Relaxed surfaces of NiPtAl2Si2 (P-4m2)

Miller indices refer to the conventional cell with roughly a = 4.0 Å, c = 5.6 Å. A slab's termination, or an adsorbate's site, needn't be the most stable one. Unless it was free, the lattice is the bulk crystal's, which may come from another functional.

A (101) slab (10 Al, 5 Ni, 5 Pt and 10 Si atoms), relaxed in r2SCAN with the first 10 atoms held:
30
Lattice="3.936 0 0 0 7.0047 0 0 0 29.006" pbc="T T F"
Al 1.968 3.691 12.008
Al 0 0.366 12.128
Si 0 2.564 13.622
Si 1.968 6.286 13.771
Ni 0 0.37 14.51
Pt 1.968 3.872 14.51
Al 1.968 1.48 15.264
Al 0 5.159 15.384
Si 0 0.352 16.878
Si 1.968 4.074 17.027
Si 0 0.044 7.311
Si 1.968 3.785 7.383
Pt 1.968 1.355 7.931
Ni 0 4.852 8.005
Al 1.968 5.982 8.777
Al 0 2.61 8.854
Si 0 4.796 10.351
Si 1.968 1.496 10.454
Ni 0 2.579 11.247
Pt 1.968 6.085 11.279
Pt 1.968 1.66 17.76
Ni 0 5.175 17.753
Al 1.968 6.274 18.534
Al 0 2.959 18.605
Si 0 5.125 20.141
Si 1.968 1.822 20.319
Ni 0 2.932 20.946
Pt 1.968 6.413 21.016
Al 1.968 4.014 21.688
Al 0 0.725 21.766

A (001) slab (12 Al, 6 Ni, 6 Pt and 12 Si atoms), relaxed in r2SCAN:
36
Lattice="5.5663 0 0 0 5.5663 0 0 0 31.6029" pbc="T T F"
Pt 2.783 0 7.474
Si 1.392 1.391 8.736
Al 4.322 1.538 8.66
Al 1.245 4.028 8.66
Si 4.174 4.175 8.736
Ni 0 0 10.007
Ni 2.783 2.783 10.007
Si 4.167 1.384 11.337
Si 1.399 4.182 11.337
Al 1.4 1.383 11.361
Al 4.167 4.183 11.361
Pt 2.783 0 12.906
Pt 0 2.783 12.882
Si 1.392 1.392 14.484
Al 4.179 1.396 14.458
Al 1.387 4.17 14.458
Si 4.175 4.175 14.484
Ni 0 0 15.801
Ni 2.783 2.783 15.801
Al 1.396 1.387 17.145
Si 4.175 1.392 17.119
Si 1.392 4.175 17.119
Al 4.17 4.179 17.145
Pt 2.783 0 18.721
Pt 0 2.783 18.697
Al 4.183 1.4 20.241
Al 1.383 4.167 20.241
Si 1.384 1.399 20.266
Si 4.182 4.167 20.266
Ni 0 0 21.596
Ni 2.783 2.783 21.596
Al 1.538 1.245 22.943
Si 4.175 1.392 22.867
Si 1.391 4.174 22.867
Al 4.028 4.322 22.943
Pt 0 2.783 24.129

A (100) slab (16 Al, 8 Ni, 8 Pt and 16 Si atoms), relaxed in r2SCAN:
48
Lattice="3.936 0 0 0 11.5886 0 0 0 29.964" pbc="T T F"
Si 1.968 4.534 7.219
Ni 0 5.739 7.25
Al 1.968 7.086 7.294
Pt 1.968 2.806 9.004
Al 0 4.357 9.098
Si 0 7.147 9.066
Pt 1.968 8.74 9.141
Al 0 10.303 9.094
Si 0 1.34 9.153
Si 1.968 4.416 11.005
Ni 0 5.748 11.02
Al 1.968 7.097 11.03
Si 1.968 10.328 11.042
Ni 0 0.041 11.11
Al 1.968 1.382 11.062
Pt 1.968 2.917 13.036
Al 0 4.453 13.013
Si 0 7.106 12.97
Pt 1.968 8.688 12.969
Al 0 10.247 13.039
Si 0 1.346 13.052
Ni 0 0.013 14.997
Al 1.968 1.361 15.005
Si 1.968 4.485 15
Ni 0 5.808 14.967
Al 1.968 7.156 14.959
Si 1.968 10.28 14.964
Al 0 4.452 16.925
Si 0 7.14 16.912
Pt 1.968 8.712 16.928
Si 0 1.311 16.994
Pt 1.968 2.894 16.995
Al 0 10.247 16.951
Al 1.968 1.302 18.934
Si 1.968 4.534 18.922
Ni 0 5.835 18.854
Al 1.968 7.176 18.902
Ni 0 11.542 18.944
Si 1.968 10.211 18.959
Pt 1.968 2.946 20.823
Si 0 7.135 20.811
Si 0 1.353 20.898
Al 0 4.508 20.87
Al 0 10.151 20.866
Pt 1.968 8.6 20.96
Al 1.968 1.292 22.67
Si 1.968 10.328 22.745
Ni 0 11.533 22.714

A (201) slab (12 Al, 6 Ni, 6 Pt and 12 Si atoms), relaxed in r2SCAN with the first 14 atoms held:
36
Lattice="3.936 0 0 0 12.2388 0 0 0 25.3923" pbc="T T F"
Si 1.968 2.975 10.837
Al 0 9.069 10.828
Ni 0 4.221 11.26
Al 1.968 5.491 11.692
Si 0 11.586 11.683
Pt 1.968 0.844 12.192
Al 0 2.317 12.692
Si 1.968 8.461 12.7
Ni 0 9.707 13.123
Si 0 4.834 13.547
Al 1.968 10.978 13.555
Pt 1.968 6.331 14.055
Si 1.968 1.709 14.564
Al 0 7.804 14.555
Si 1.968 4.25 7.223
Ni 0 5.385 7.627
Al 1.968 6.661 8.034
Si 0 0.699 8.18
Pt 1.968 2.092 8.437
Al 0 3.526 8.992
Si 1.968 9.811 9.094
Ni 0 10.973 9.388
Al 1.968 0.032 9.84
Si 0 6.108 9.811
Pt 1.968 7.628 10.309
Ni 0 2.961 14.931
Al 1.968 4.199 15.395
Si 0 10.315 15.449
Pt 1.968 11.82 15.889
Al 0 1.078 16.449
Si 1.968 7.121 16.523
Ni 0 8.371 16.805
Al 1.968 9.645 17.136
Si 0 3.518 17.235
Pt 1.968 4.918 17.721
Al 0 6.377 18.096
